Crystal record: Al2SnN (P63/mmc)

This crystal was built from Sc2SnN (P63/mmc; itself a constructed crystal) by replacing Sc by Al.

Method
Structure relaxed by r2SCAN in our DFT code. Also run on that structure: RPA@r2SCAN (VASP). Relaxed separately: PBEsol (our DFT code).

Computing times, on virtual CPUs of a shared AMD EPYC server
Method | k-points | One run
r2SCAN (our DFT code) | 12×12×3 | 31 s on 1 CPU
r2SCAN (VASP) | 12×12×3 | not given
PBEsol (our DFT code) | 12×12×3 | 15 s on 1 CPU
HSE06 (our DFT code) | 10×10×3 | 26 s on 4 CPUs
RPA@r2SCAN (VASP) | n/a | not given
One run is the wall time to compute the 8-atom cell from scratch, at fixed geometry with those k-points, plus any analysis of its bands, orbitals and charges, which differs between methods. The RPA's time for a cell covers about twenty starts of its program, on the primitive cell and several k-meshes, which count as one run.

A machine-learned potential finds that this structure, once disturbed, distorts and gains at least 88 meV per atom. The RPA's numerical error is about 5 meV per atom in a crystal with a clear gap and 15 in one without, or at times three times that, so it doesn't resolve smaller differences. The density of states is a broadened average over interpolated bands, and can be 20% or more from the value at the Fermi level itself.

Structure
The crystal is hexagonal (P63/mmc). Its primitive cell in fractional coordinates:
a, b, c = 2.976, 2.976, 15.806 Å; α, β, γ = 90°, 90°, 120°
N 0 0 0
N 0 0 0.5
Al 0.3333 0.6667 0.575
Al 0.6667 0.3333 0.425
Al 0.6667 0.3333 0.075
Al 0.3333 0.6667 0.925
Sn 0.3333 0.6667 0.25
Sn 0.6667 0.3333 0.75

Properties
Method | Formation energy (eV/atom) | Volume per atom (Å³) | Density of states at E_F (states/eV per atom) | Highest phonon at Γ (cm⁻¹)
r2SCAN | −0.166 | 15.15 | 0.25 | n/a
PBEsol | −0.255 | 15.12 | 0.30 | 449
RPA@r2SCAN | −0.218 | n/a | n/a | n/a

It has no band gap in r2SCAN. It has none in HSE06 either.

Stability
At 0 K, PBEsol finds it unstable, with imaginary vibration at the zone centre (down to 51i cm⁻¹).